Relaxed point defects in Mg3TeSe2 (Cc)

Each is one defect in a periodic cell, named by the atoms that it adds and removes. Nearby atoms may have rearranged, and its site needn't be the most stable one. Unless it was free, the lattice is the bulk crystal's, which may come from another functional.

In in place of one Mg atom (InMg23Se16Te8, charge -1), relaxed in r2SCAN+rVV10:
48
Lattice="-6.1921 6.4696 7.0344 -6.1921 -6.4696 7.0344 8.7307 6.4696 7.0316" pbc="T T T"
In -0.555 2.323 3.22
Mg -1.299 -1.082 3.587
Se -2.62 0.834 4.652
Se 1.736 3.424 4.726
Mg -2.287 5.192 7.043
Mg -2.316 -3.114 7.082
Mg -6.052 -1.179 7.098
Mg -6.072 3.41 7.056
Mg -2.579 1.028 7.157
Mg 1.525 3.444 7.216
Mg 5.147 5.294 7.222
Te 0.091 1.186 7.981
Se -3.669 3.213 7.967
Se 7.576 5.433 8.02
Se 0.099 5.452 7.973
Se -3.657 -1.133 8.068
Se 3.938 3.196 8.076
Mg -3.623 3.164 10.532
Mg -0.043 5.422 10.537
Mg -3.622 -0.972 10.646
Mg 4.018 3.073 10.642
Mg 0.199 9.617 10.589
Mg -7.306 1.028 10.728
Mg 0.307 1.302 10.731
Mg 3.836 7.687 10.711
Mg -3.54 7.761 10.722
Te -8.372 -1.457 11.335
Se -1.202 3.299 11.375
Te 2.584 5.324 11.375
Te -0.99 -1.004 11.509
Se 2.752 0.999 11.47
Se -4.854 1.123 11.499
Se -8.503 3.181 11.539
Te -4.853 5.423 11.524
Se -1.079 7.567 11.491
Se 2.603 9.788 11.503
Mg -1.147 3.43 13.935
Mg -4.974 1.108 14.074
Mg 2.5 1.096 14.059
Mg -1.215 7.559 14.066
Mg -4.814 5.32 14.274
Se 1.267 3.258 14.574
Te -9.779 1.05 14.969
Te -2.364 1.165 14.981
Se -6.094 3.224 15.041
Se -2.362 5.439 14.992
Te 1.396 7.595 14.988
Mg -2.28 5.334 17.581

In in place of one Mg atom (InMg47Se32Te16, charge +1), relaxed in r2SCAN+rVV10:
96
Lattice="4.9227 0 -14.0673 -14.9228 0 0.0028 -7.4614 12.9393 0.0014" pbc="T T T"
Mg -2.547 1.067 -14.057
In -9.859 5.309 -13.957
Mg -2.349 9.85 -14.045
Mg -2.371 5.244 -13.907
Mg -13.561 11.721 -13.903
Mg -6.089 11.717 -13.904
Te -7.394 1.12 -13.128
Te 0.077 1.108 -13.134
Se -11.145 3.178 -13.121
Se -3.676 3.18 -13.113
Se -7.378 5.409 -13.108
Se 0.072 5.4 -13.12
Te -11.151 7.623 -13.108
Te -3.658 7.578 -13.136
Se -14.856 9.646 -13.109
Se -7.402 9.648 -13.108
Se -11.122 11.865 -13.114
Se -3.653 11.88 -13.119
Mg -11.031 3.099 -10.482
Mg -3.579 3.088 -10.526
Mg -7.511 5.406 -10.484
Mg -0.056 5.404 -10.539
Mg -14.777 9.564 -10.519
Mg -7.302 9.574 -10.516
Mg -11.232 11.878 -10.53
Mg -3.769 11.873 -10.538
Mg -7.318 1.216 -10.37
Mg 0.133 1.224 -10.378
Mg -3.594 7.699 -10.38
Mg -11.051 7.686 -10.305
Se -4.882 1.069 -9.602
Se 2.579 1.074 -9.617
Se -8.627 3.288 -9.592
Se -1.171 3.293 -9.602
Te -12.359 5.355 -9.623
Te -4.887 5.359 -9.634
Se -8.609 7.546 -9.594
Se -1.154 7.537 -9.608
Se -12.363 9.76 -9.599
Se -4.896 9.765 -9.599
Te -16.08 11.828 -9.618
Te -8.62 11.829 -9.621
Mg -12.462 1.065 -7.029
Mg -5.003 1.065 -7.023
Mg -8.535 3.373 -6.997
Mg -1.082 3.369 -7.019
Mg -16.2 7.542 -7.03
Mg -8.72 7.54 -7.006
Mg -12.269 9.854 -7.006
Mg -4.805 9.851 -7.013
Mg -12.276 5.242 -6.863
Mg -4.823 5.245 -6.875
Mg -16.016 11.72 -6.864
Mg -8.552 11.714 -6.867
Te -9.853 1.114 -6.103
Te -2.387 1.109 -6.112
Se -13.594 3.182 -6.083
Se -6.124 3.179 -6.083
Se -9.84 5.404 -6.093
Se -2.375 5.401 -6.093
Te -13.581 7.573 -6.112
Te -6.103 7.582 -6.108
Se -17.319 9.649 -6.084
Se -9.862 9.647 -6.081
Se -13.577 11.871 -6.086
Se -6.112 11.875 -6.093
Mg -13.463 3.032 -3.516
Mg -6.043 3.091 -3.501
Mg -9.948 5.404 -3.519
Mg -2.562 5.404 -3.534
Mg -17.239 9.578 -3.506
Mg -9.757 9.569 -3.498
Mg -13.696 11.885 -3.512
Mg -6.23 11.863 -3.519
Mg -9.777 1.22 -3.353
Mg -2.33 1.207 -3.367
Mg -6.054 7.694 -3.358
Mg -13.474 7.762 -3.377
Te -14.795 5.366 -2.66
Se -7.342 1.072 -2.564
Se 0.112 1.067 -2.582
Se -11.088 3.299 -2.568
Se -3.622 3.285 -2.576
Te -7.34 5.36 -2.588
Se -11.066 7.534 -2.575
Se -3.604 7.543 -2.574
Se -14.829 9.766 -2.564
Se -7.354 9.759 -2.56
Te -18.545 11.835 -2.583
Te -11.086 11.819 -2.585
Mg -14.901 1.035 -0.016
Mg -10.988 3.342 0.003
Mg -3.598 3.375 -0.006
Mg -18.721 7.529 -0.014
Mg -11.173 7.58 -0.012
Mg -14.699 9.897 0.003

In in place of one Mg atom (InMg23Se16Te8, charge +1), loosely relaxed in HSE06:
48
Lattice="-6.1921 6.4696 7.0344 -6.1921 -6.4696 7.0344 8.7307 6.4696 7.0316" pbc="T T T"
Mg -1.214 -1.079 3.515
Mg -1.031 3.093 3.576
Se -2.342 1.053 4.449
Se 1.369 3.268 4.474
Mg -6.166 -5.444 7.021
Mg -2.448 1.082 7.021
Mg -5.965 3.406 7.027
Mg 1.446 3.345 7.064
In -6.076 -1.165 7.151
Mg -2.279 5.239 7.193
Mg 5.173 5.223 7.167
Se -3.612 -1.078 7.977
Te 0.142 1.079 7.954
Se -3.59 3.165 7.978
Se 3.864 3.168 7.99
Se 0.157 5.38 7.986
Se 7.607 5.384 7.966
Mg -3.714 -1.08 10.602
Mg 3.979 3.029 10.563
Mg -3.507 3.083 10.568
Mg -0.031 5.385 10.551
Mg 0.212 9.555 10.554
Mg 0.2 1.19 10.696
Mg -3.52 7.673 10.708
Mg 3.973 7.729 10.692
Mg -7.246 1.194 10.778
Te 2.65 5.349 11.439
Te -8.557 -1.128 11.473
Te -1.097 -1.131 11.461
Se -4.81 1.061 11.504
Se 2.639 1.052 11.487
Se -8.556 3.283 11.491
Se -1.094 3.26 11.497
Te -4.806 5.343 11.466
Se -1.08 7.529 11.497
Se 2.623 9.743 11.493
Mg -4.93 1.054 14.087
Mg -8.467 3.335 14.071
Mg -1.055 3.342 14.069
Mg -1.264 7.511 14.056
Mg -4.756 5.226 14.21
Te -9.773 1.098 14.994
Te -2.314 1.073 14.997
Se -6.069 3.167 15.008
Se 1.403 3.171 15.007
Se -2.316 5.371 15.009
Te 1.386 7.612 15.013
Mg -2.438 5.386 17.586

In in place of one Mg atom (InMg23Se16Te8, charge -1), relaxed in HSE06:
48
Lattice="-6.1921 6.4696 7.0344 -6.1921 -6.4696 7.0344 8.7307 6.4696 7.0316" pbc="T T T"
Mg -1.027 3.112 3.388
Mg -1.238 -1.057 3.512
Se -2.336 1.102 4.389
Se 1.374 3.26 4.446
Mg -2.286 1.165 6.945
Mg -5.987 3.387 6.983
Mg 1.476 3.449 7.029
Mg 5.231 5.214 7.193
Mg -2.308 5.288 7.174
Se -3.095 -0.991 7.907
Se -3.582 3.185 7.917
Te 0.266 1.175 7.96
Se 3.823 3.234 8.039
Se 0.108 5.387 8.035
In -6.01 -1.243 8.165
Mg -3.751 -1.104 10.39
Mg -3.529 3.07 10.503
Mg -7.268 1.231 10.588
Mg 0.218 9.554 10.572
Mg 0.199 1.168 10.714
Mg 3.899 3.176 10.65
Mg 0.134 5.371 10.664
Mg -3.532 7.666 10.664
Mg 3.89 7.549 10.79
Te -8.521 -1.109 11.44
Se -4.83 1.044 11.432
Se 2.663 1.03 11.437
Se -1.138 3.244 11.449
Se 2.655 9.734 11.441
Te -1.121 -1.143 11.486
Se -8.55 3.284 11.453
Te -4.817 5.334 11.456
Se -1.108 7.518 11.467
Te 2.639 5.319 11.862
Mg -4.954 0.987 14.025
Mg 2.522 1.024 14.001
Mg -1.215 3.233 14.03
Mg -8.349 3.363 14.016
Mg -1.356 7.569 14.044
Mg -4.799 5.247 14.216
Te -9.788 1.165 14.944
Se 1.101 2.872 14.924
Te 1.211 7.799 14.899
Se -5.984 3.115 15.008
Se -2.349 5.362 14.96
Se 1.478 11.848 15.003
Te -2.419 0.964 15.052
Mg -2.397 5.373 17.538

In in place of one Mg atom (InMg23Se16Te8, atomic moments summing to 0.6 μB), relaxed in HSE06:
48
Lattice="-6.1921 6.4696 7.0344 -6.1921 -6.4696 7.0344 8.7307 6.4696 7.0316" pbc="T T T"
Mg -1.23 -1.081 3.533
Mg -1.066 3.069 3.541
Se 1.357 3.291 4.444
Se -2.357 1.048 4.469
Mg -2.369 1.118 7.035
Mg -5.99 3.375 7.024
Mg 1.458 3.398 7.035
Mg 5.205 5.223 7.205
Mg -2.32 5.263 7.169
In -6.006 -1.265 7.33
Se -3.311 -1.03 8.032
Te 0.22 1.131 7.96
Se -3.593 3.181 7.963
Se 3.847 3.188 7.983
Se 0.109 5.386 7.962
Mg -3.523 3.082 10.548
Mg 0.007 5.391 10.541
Mg -3.657 -1.072 10.578
Mg 3.947 3.094 10.567
Mg 0.228 9.548 10.567
Mg -7.267 1.22 10.705
Mg 0.215 1.206 10.705
Mg -3.538 7.684 10.69
Mg 3.945 7.683 10.693
Te -8.549 -1.117 11.457
Te -1.051 -1.127 11.499
Se -4.824 1.054 11.474
Se 2.655 1.059 11.483
Se -8.568 3.284 11.505
Se -1.117 3.269 11.471
Te -4.81 5.348 11.471
Te 2.623 5.36 11.455
Se -1.102 7.529 11.473
Se 2.644 9.751 11.478
Mg -1.269 7.538 14.046
Mg -4.948 1.027 14.056
Mg 2.526 1.018 14.057
Mg -1.123 3.307 14.052
Mg -8.407 3.353 14.083
Mg -4.763 5.239 14.219
Te -2.368 1.038 14.985
Te -9.785 1.124 14.977
Se 1.209 2.969 15.046
Se -6.017 3.148 15.017
Se -2.326 5.382 14.991
Te 1.309 7.69 14.994
Se 1.446 11.836 15.025
Mg -2.426 5.397 17.569

B in place of one Mg atom (BMg23Se16Te8, charge -1), loosely relaxed in r2SCAN+rVV10:
48
Lattice="-6.1921 6.4696 7.0344 -6.1921 -6.4696 7.0344 8.7307 6.4696 7.0316" pbc="T T T"
Mg -1.276 -0.981 3.48
Se -2.283 1.246 4.33
Se 1.416 3.165 4.601
Mg -2.56 1.034 6.903
Mg -6.146 -5.338 7.028
Mg -2.349 -3.084 6.994
Mg -6.003 3.26 7.061
Mg 1.516 3.298 7.145
Mg 5.158 5.256 7.097
Mg -2.245 5.227 7.218
Se -3.838 -1.099 7.794
Se 7.625 5.388 7.904
Te 0.054 1.066 7.966
Se 3.98 3.119 7.988
Se -3.587 3.16 7.975
Se 0.216 5.392 7.958
B -5.922 -1.289 8.607
Mg -7.04 -3.059 10.434
Mg -4.241 -1.129 10.372
Mg 0.193 5.416 10.546
Mg -3.485 3.074 10.571
Mg 3.913 3.18 10.589
Mg 0.14 9.62 10.586
Mg 0.11 1.145 10.737
Mg -7.246 1.215 10.691
Mg 3.949 7.664 10.677
Mg -3.473 7.642 10.763
Te -1.34 -1.126 11.389
Se -8.549 3.318 11.434
Te -8.62 -1.056 11.521
Se -4.832 1.116 11.537
Se 2.587 1.092 11.475
Se -1.068 3.33 11.461
Te -4.837 5.328 11.455
Te 2.702 5.406 11.546
Se -1.032 7.505 11.521
Se 2.578 9.743 11.498
Mg -0.879 3.498 14.039
Mg -4.873 1.099 14.101
Mg -1.065 7.449 14.107
Mg -4.778 5.243 14.212
Te -2.201 1.202 14.942
Se 1.637 3.483 14.874
Te -9.744 1.094 15.029
Se -6.108 3.185 15.014
Se -2.329 5.395 15.028
Te 1.633 7.221 14.995
Mg -2.49 5.404 17.626

B in place of one Mg atom (BMg23Se16Te8, charge -3), loosely relaxed in r2SCAN+rVV10:
48
Lattice="-6.1921 6.4696 7.0344 -6.1921 -6.4696 7.0344 8.7307 6.4696 7.0316" pbc="T T T"
Mg -1.143 -1.059 3.449
Se -2.151 1.113 4.266
Se 1.377 3.325 4.413
B -5.039 -0.007 6.374
Mg -2.875 1.069 6.752
Mg -6.035 3.231 7.028
Mg 1.266 3.413 7.013
Mg -2.303 -3.055 7.094
Mg 5.033 5.319 7.17
Mg -2.304 5.276 7.302
Se -3.794 -1.097 7.842
Te -0.083 1.135 7.881
Se 3.66 3.289 7.86
Se -3.631 3.22 8.04
Se 0.113 5.453 8.152
Mg -7.17 -3.325 10.347
Mg -7.715 1.211 10.302
Mg 4.356 2.7 10.33
Mg -3.881 -0.955 10.454
Mg 0.211 1.239 10.639
Mg -3.533 3.045 10.618
Mg 0.237 9.575 10.664
Mg 0.172 5.45 10.817
Mg -3.38 7.736 10.797
Mg 4.003 7.553 11.183
Te -1.2 -1.056 11.406
Se 2.631 1.021 11.471
Se -5.021 1.113 11.464
Se -1.108 3.276 11.527
Te -4.735 5.394 11.485
Se 2.674 9.8 11.473
Te -8.459 -1.194 11.586
Se -8.375 3.385 11.604
Te 2.846 5.08 11.634
Se -0.993 7.582 11.732
Mg -4.958 1.078 14.074
Mg 2.422 1.069 14.066
Mg -1.019 3.292 14.156
Mg -4.836 5.307 14.256
Te 1.83 7.149 14.676
Mg -1.011 7.593 14.723
Se 1.4 3.217 14.878
Se 1.345 11.768 14.93
Te -9.834 1.133 15.045
Se -2.388 5.343 14.981
Se -6.094 3.2 15.091
Te -2.402 1.114 15.184
Mg -2.29 5.459 17.55

B in place of one Mg atom (BMg23Se16Te8, charge -2, atomic moments summing to 0.3 μB), loosely relaxed in r2SCAN+rVV10:
48
Lattice="-6.1921 6.4696 7.0344 -6.1921 -6.4696 7.0344 8.7307 6.4696 7.0316" pbc="T T T"
Mg -1.171 -1.073 3.427
Se -2.158 1.09 4.306
Se 1.378 3.32 4.449
B -5.07 0.052 6.443
Mg -2.852 1.086 6.79
Mg -2.323 -3.053 7.003
Mg -6.026 3.248 7.036
Mg 1.359 3.363 7.054
Mg -2.28 5.278 7.243
Mg 5.077 5.302 7.203
Se -3.802 -1.092 7.826
Te -0.062 1.128 7.897
Se -3.615 3.243 8.031
Se 3.785 3.198 7.951
Se 0.144 5.415 8.11
Mg -7.179 -3.341 10.379
Mg -3.831 -1.007 10.443
Mg -7.34 1.179 10.481
Mg 4.069 2.992 10.523
Mg 0.204 1.224 10.649
Mg -3.495 3.074 10.601
Mg 0.205 9.587 10.601
Mg 0.1 5.414 10.745
Mg -3.469 7.721 10.731
Mg 4 7.563 11.206
Te -1.187 -1.075 11.441
Te -8.497 -1.149 11.514
Se 2.644 1.022 11.457
Se -4.899 1.095 11.51
Se -8.464 3.3 11.465
Te -4.776 5.371 11.479
Se 2.621 9.768 11.48
Se -1.103 3.258 11.555
Se -1.051 7.567 11.622
Te 2.719 5.161 11.716
Mg -4.914 1.072 14.13
Mg 2.445 1.094 14.069
Mg -0.996 3.288 14.19
Mg -4.818 5.312 14.251
Mg -1.047 7.53 14.318
Te 1.712 7.243 14.791
Se 1.418 3.224 14.91
Se 1.382 11.798 14.919
Te -9.809 1.136 14.994
Se -6.11 3.202 15.032
Se -2.362 5.37 15.002
Te -2.368 1.095 15.23
Mg -2.372 5.384 17.577

B in place of one Mg atom (BMg23Se16Te8, atomic moments summing to 0.5 μB), loosely relaxed in r2SCAN+rVV10:
48
Lattice="-6.1921 6.4696 7.0344 -6.1921 -6.4696 7.0344 8.7307 6.4696 7.0316" pbc="T T T"
Mg -1.223 -1.065 3.482
Mg -1.012 3.157 3.465
Se -2.321 1.094 4.401
Se 1.369 3.278 4.46
Mg -6.177 -5.327 7.03
Mg -2.326 -3.08 7.006
Mg -2.542 1.001 6.991
B -6.019 -1.197 7.139
Mg -6.024 3.293 7.063
Mg 1.464 3.348 7.06
Mg -2.257 5.22 7.228
Mg 5.176 5.238 7.163
Se -3.92 -1.12 7.805
Te 0.09 1.085 7.934
Se 7.637 5.407 7.925
Se -3.599 3.144 7.978
Se 3.889 3.164 8.017
Se 0.194 5.387 8.035
Mg -3.78 -1.085 10.443
Mg -7.232 1.167 10.646
Mg -3.492 3.071 10.568
Mg 3.95 3.107 10.617
Mg 0.086 5.396 10.634
Mg 0.204 9.553 10.55
Mg 0.186 1.193 10.694
Mg -3.504 7.68 10.714
Mg 3.929 7.654 10.767
Te -1.162 -1.131 11.423
Se -8.524 3.264 11.44
Te -8.556 -1.119 11.502
Se -4.808 1.049 11.486
Se 2.625 1.069 11.486
Se -1.083 3.275 11.514
Te -4.804 5.342 11.464
Se -1.071 7.53 11.522
Se 2.609 9.738 11.505
Te 2.667 5.331 11.78
Mg -4.904 1.058 14.08
Mg -0.924 3.43 14.1
Mg -1.14 7.505 14.113
Mg -4.76 5.23 14.223
Se 1.604 3.492 14.886
Te 1.544 7.305 14.904
Te -9.76 1.099 14.993
Te -2.26 1.128 15.029
Se -6.092 3.166 14.995
Se -2.323 5.393 15.034
Mg -2.443 5.389 17.616

B in place of one Mg atom (BMg23Se16Te8, charge +1), loosely relaxed in r2SCAN+rVV10:
48
Lattice="-6.1921 6.4696 7.0344 -6.1921 -6.4696 7.0344 8.7307 6.4696 7.0316" pbc="T T T"
Mg -1.206 -1.055 3.457
Mg -0.984 3.19 3.492
Se -2.307 1.111 4.369
Se 1.375 3.272 4.49
Mg -2.568 1.057 6.948
Mg -6.146 -5.341 7.003
Mg -2.361 -3.132 6.951
Mg -5.985 3.337 7.033
B -6.011 -1.172 7.132
Mg 1.469 3.325 7.087
Mg 5.146 5.257 7.142
Mg -2.208 5.226 7.252
Se -4.001 -1.115 7.798
Te 0.043 1.073 7.93
Se 7.612 5.411 7.899
Se -3.594 3.168 7.982
Se 3.914 3.158 8.027
Se 0.248 5.392 8.074
Mg -3.816 -1.079 10.495
Mg 0.183 9.577 10.532
Mg -3.485 3.09 10.577
Mg 3.967 3.074 10.619
Mg -7.202 1.138 10.686
Mg 0.167 1.192 10.684
Mg 0.068 5.402 10.66
Mg -3.498 7.682 10.73
Mg 3.949 7.703 10.763
Te -1.187 -1.121 11.405
Se -8.508 3.258 11.393
Te -8.56 -1.119 11.519
Se -4.794 1.069 11.511
Se 2.61 1.07 11.472
Se -1.075 3.28 11.524
Te -4.803 5.351 11.461
Se -1.059 7.543 11.527
Se 2.589 9.749 11.494
Te 2.701 5.34 11.833
Mg -4.906 1.09 14.101
Mg -0.935 3.46 14.092
Mg -1.158 7.483 14.097
Mg -4.775 5.24 14.214
Se 1.668 3.572 14.86
Te 1.602 7.25 14.892
Te -9.761 1.087 15.006
Te -2.254 1.153 15.038
Se -6.138 3.194 14.979
Se -2.331 5.397 15.039
Mg -2.447 5.392 17.619

B in place of one Mg atom (BMg23Se16Te8, charge +1), loosely relaxed in HSE06:
48
Lattice="-6.1921 6.4696 7.0344 -6.1921 -6.4696 7.0344 8.7307 6.4696 7.0316" pbc="T T T"
Mg -1.205 -1.06 3.46
Mg -0.987 3.2 3.496
Se -2.303 1.112 4.366
Se 1.375 3.268 4.491
Mg -2.559 1.066 6.947
Mg -6.139 -5.336 7.001
Mg -2.372 -3.133 6.955
Mg -5.994 3.33 7.039
B -6.004 -1.19 7.139
Mg 1.464 3.322 7.09
Mg 5.149 5.257 7.141
Mg -2.213 5.226 7.247
Se -4 -1.099 7.803
Te 0.047 1.068 7.93
Se 7.618 5.418 7.9
Se -3.6 3.169 7.983
Se 3.912 3.158 8.03
Se 0.243 5.395 8.069
Mg -3.816 -1.081 10.498
Mg 0.179 9.582 10.534
Mg -3.49 3.095 10.579
Mg 3.962 3.091 10.629
Mg -7.201 1.132 10.666
Mg 0.169 1.187 10.681
Mg 0.072 5.401 10.659
Mg -3.5 7.676 10.725
Mg 3.951 7.699 10.759
Te -1.187 -1.119 11.407
Se -8.508 3.25 11.398
Te -8.559 -1.111 11.52
Se -4.797 1.07 11.51
Se 2.616 1.072 11.47
Se -1.074 3.277 11.521
Te -4.806 5.353 11.46
Se -1.059 7.542 11.527
Se 2.59 9.743 11.498
Te 2.688 5.362 11.861
Mg -4.901 1.092 14.103
Mg -0.946 3.455 14.09
Mg -1.142 7.486 14.101
Mg -4.777 5.24 14.21
Se 1.653 3.57 14.86
Te 1.628 7.228 14.868
Te -9.758 1.082 15.003
Te -2.252 1.147 15.035
Se -6.147 3.194 14.978
Se -2.33 5.403 15.036
Mg -2.443 5.389 17.619

B in place of one Mg atom (BMg23Se16Te8, charge -1), relaxed in HSE06:
48
Lattice="-6.1921 6.4696 7.0344 -6.1921 -6.4696 7.0344 8.7307 6.4696 7.0316" pbc="T T T"
Mg -1.279 -0.981 3.488
Se -2.281 1.251 4.33
Se 1.42 3.164 4.604
Mg -2.556 1.035 6.9
Mg -6.145 -5.335 7.031
Mg -2.357 -3.082 7.001
Mg -6.011 3.255 7.065
Mg 5.162 5.26 7.093
Mg 1.512 3.294 7.152
Mg -2.257 5.227 7.212
Se -3.848 -1.091 7.784
Se 7.628 5.39 7.914
Te 0.051 1.062 7.967
Se 3.983 3.117 7.977
Se -3.592 3.155 7.975
Se 0.201 5.392 7.95
B -5.923 -1.292 8.607
Mg -7.037 -3.054 10.436
Mg -4.243 -1.129 10.369
Mg 0.195 5.412 10.545
Mg -3.487 3.079 10.574
Mg 3.909 3.199 10.584
Mg 0.141 9.631 10.592
Mg 0.115 1.136 10.735
Mg -7.241 1.212 10.682
Mg 3.954 7.653 10.668
Mg -3.472 7.636 10.761
Te -1.351 -1.119 11.392
Se -8.549 3.312 11.44
Te -8.613 -1.053 11.515
Se -4.828 1.116 11.541
Se 2.595 1.103 11.476
Se -1.064 3.321 11.459
Te -4.843 5.33 11.455
Se -1.025 7.508 11.518
Se 2.585 9.73 11.5
Te 2.691 5.414 11.586
Mg -0.883 3.496 14.037
Mg -4.867 1.098 14.107
Mg -1.055 7.447 14.106
Mg -4.778 5.244 14.211
Te -2.194 1.204 14.929
Se 1.633 3.488 14.872
Te -9.746 1.094 15.028
Se -6.111 3.187 15.016
Se -2.327 5.396 15.033
Te 1.644 7.204 14.976
Mg -2.489 5.403 17.632

B in place of one Mg atom (BMg23Se16Te8, atomic moments summing to 0.5 μB), relaxed in HSE06:
48
Lattice="-6.1921 6.4696 7.0344 -6.1921 -6.4696 7.0344 8.7307 6.4696 7.0316" pbc="T T T"
Mg -1.221 -1.056 3.484
Mg -1.015 3.159 3.463
Se -2.325 1.102 4.405
Se 1.368 3.275 4.459
Mg -6.173 -5.325 7.026
Mg -2.316 -3.096 7.007
Mg -2.545 1.012 6.992
B -5.986 -1.205 7.137
Mg -6.039 3.307 7.067
Mg 1.454 3.345 7.061
Mg -2.253 5.226 7.219
Mg 5.166 5.26 7.161
Se -3.887 -1.128 7.823
Te 0.081 1.086 7.935
Se 7.626 5.426 7.927
Se -3.601 3.154 7.972
Se 3.881 3.182 8.007
Se 0.199 5.393 8.03
Mg -3.774 -1.082 10.463
Mg -7.237 1.184 10.64
Mg -3.491 3.087 10.566
Mg 3.951 3.116 10.605
Mg 0.095 5.402 10.632
Mg 0.203 9.57 10.556
Mg 0.188 1.198 10.688
Mg -3.501 7.676 10.714
Mg 3.928 7.661 10.755
Te -1.155 -1.116 11.425
Se -8.529 3.277 11.446
Te -8.544 -1.114 11.494
Se -4.808 1.06 11.484
Se 2.631 1.072 11.478
Se -1.076 3.282 11.512
Te -4.806 5.349 11.465
Se -1.065 7.536 11.521
Se 2.612 9.746 11.502
Te 2.677 5.337 11.776
Mg -4.896 1.069 14.079
Mg -0.918 3.434 14.099
Mg -1.133 7.528 14.115
Mg -4.757 5.245 14.218
Se 1.609 3.477 14.889
Te 1.538 7.332 14.909
Te -9.762 1.099 14.995
Te -2.265 1.147 15.024
Se -6.084 3.179 14.999
Se -2.314 5.402 15.024
Mg -2.43 5.392 17.61

B in place of one Mg atom (BMg23Se16Te8, charge -3), loosely relaxed in HSE06:
48
Lattice="-6.1921 6.4696 7.0344 -6.1921 -6.4696 7.0344 8.7307 6.4696 7.0316" pbc="T T T"
Mg -1.138 -1.063 3.449
Se -2.151 1.109 4.273
Se 1.377 3.324 4.409
B -5.037 -0.008 6.38
Mg -2.881 1.077 6.754
Mg -6.032 3.219 7.024
Mg 1.269 3.406 7.013
Mg -2.305 -3.055 7.099
Mg 5.032 5.334 7.167
Mg -2.299 5.282 7.3
Se -3.793 -1.093 7.848
Te -0.095 1.133 7.877
Se 3.667 3.294 7.855
Se -3.628 3.228 8.049
Se 0.121 5.455 8.142
Mg -7.171 -3.329 10.339
Mg -7.732 1.212 10.282
Mg 4.355 2.703 10.33
Mg -3.875 -0.95 10.462
Mg 0.207 1.234 10.634
Mg -3.533 3.043 10.628
Mg 0.229 9.571 10.661
Mg 0.176 5.46 10.811
Mg -3.378 7.734 10.79
Mg 4.001 7.554 11.19
Te -1.194 -1.062 11.401
Se 2.629 1.027 11.483
Se -5.03 1.112 11.461
Se -1.097 3.282 11.524
Te -4.732 5.396 11.487
Se 2.668 9.801 11.468
Te -8.456 -1.19 11.575
Se -8.373 3.381 11.61
Te 2.836 5.084 11.663
Se -0.998 7.58 11.735
Mg -4.946 1.08 14.07
Mg 2.419 1.073 14.077
Mg -1.02 3.273 14.156
Mg -4.835 5.314 14.256
Te 1.834 7.128 14.653
Mg -1.008 7.591 14.742
Se 1.4 3.228 14.868
Se 1.351 11.758 14.925
Te -9.838 1.136 15.042
Se -2.381 5.334 14.976
Se -6.089 3.201 15.086
Te -2.414 1.114 15.205
Mg -2.296 5.462 17.548

B in place of one Mg atom (BMg23Se16Te8, charge -2, atomic moments summing to 0.3 μB), loosely relaxed in HSE06:
48
Lattice="-6.1921 6.4696 7.0344 -6.1921 -6.4696 7.0344 8.7307 6.4696 7.0316" pbc="T T T"
Mg -1.167 -1.078 3.428
Se -2.153 1.091 4.307
Se 1.377 3.317 4.449
B -5.061 0.056 6.446
Mg -2.849 1.09 6.79
Mg -2.327 -3.053 7.009
Mg -6.027 3.231 7.035
Mg 1.361 3.354 7.059
Mg -2.277 5.282 7.243
Mg 5.077 5.315 7.195
Se -3.801 -1.086 7.832
Te -0.068 1.126 7.898
Se -3.614 3.247 8.034
Se 3.793 3.204 7.951
Se 0.15 5.414 8.102
Mg -7.179 -3.337 10.366
Mg -3.828 -1.006 10.448
Mg -7.34 1.18 10.468
Mg 4.052 3.01 10.532
Mg 0.204 1.219 10.646
Mg -3.496 3.078 10.606
Mg 0.2 9.587 10.601
Mg 0.101 5.414 10.74
Mg -3.466 7.718 10.731
Mg 4.003 7.565 11.211
Te -1.184 -1.077 11.43
Te -8.495 -1.141 11.509
Se 2.645 1.025 11.47
Se -4.9 1.095 11.509
Se -8.471 3.292 11.468
Te -4.767 5.375 11.483
Se 2.618 9.769 11.476
Se -1.097 3.26 11.554
Se -1.049 7.562 11.62
Te 2.697 5.172 11.751
Mg -4.909 1.073 14.129
Mg 2.44 1.097 14.081
Mg -0.997 3.265 14.191
Mg -4.816 5.317 14.252
Mg -1.046 7.532 14.318
Te 1.702 7.216 14.771
Se 1.422 3.239 14.894
Se 1.386 11.787 14.915
Te -9.812 1.136 14.995
Se -6.107 3.205 15.031
Se -2.352 5.362 14.992
Te -2.382 1.089 15.24
Mg -2.374 5.387 17.572

Ga in place of one Mg atom (GaMg23Se16Te8, charge -1), relaxed in r2SCAN+rVV10:
48
Lattice="-6.1921 6.4696 7.0344 -6.1921 -6.4696 7.0344 8.7307 6.4696 7.0316" pbc="T T T"
Ga -0.608 2.43 3.259
Mg -1.293 -1.07 3.58
Se -2.551 0.909 4.601
Se 1.66 3.422 4.671
Mg -2.284 5.208 7.041
Mg -2.313 -3.104 7.072
Mg -6.053 -1.186 7.123
Mg -2.559 1.043 7.118
Mg -6.059 3.421 7.056
Mg 1.52 3.452 7.172
Mg 5.156 5.305 7.22
Se -3.639 -1.109 8.045
Te 0.102 1.193 7.973
Se -3.653 3.219 7.962
Se 7.586 5.447 8.017
Se 0.107 5.461 7.967
Se 3.929 3.208 8.055
Mg -3.597 3.173 10.53
Mg -0.022 5.434 10.534
Mg -3.624 -0.977 10.629
Mg 4.015 3.083 10.626
Mg 0.215 9.62 10.579
Mg -7.294 1.037 10.721
Mg 0.305 1.294 10.718
Mg 3.869 7.692 10.715
Mg -3.536 7.78 10.716
Te -8.351 -1.462 11.327
Se -1.174 3.309 11.385
Te 2.603 5.336 11.4
Te -0.995 -1.012 11.503
Se 2.751 1.011 11.468
Se -4.839 1.132 11.489
Se -8.502 3.194 11.526
Te -4.845 5.438 11.505
Se -1.077 7.577 11.484
Se 2.616 9.791 11.501
Mg -1.111 3.434 13.951
Mg -4.964 1.116 14.065
Mg 2.497 1.113 14.055
Mg -1.213 7.568 14.061
Mg -4.803 5.327 14.259
Se 1.283 3.253 14.675
Te -9.788 1.069 14.969
Te -2.358 1.172 14.98
Se -6.087 3.231 15.029
Se -2.352 5.444 14.99
Te 1.401 7.606 14.982
Mg -2.269 5.342 17.581
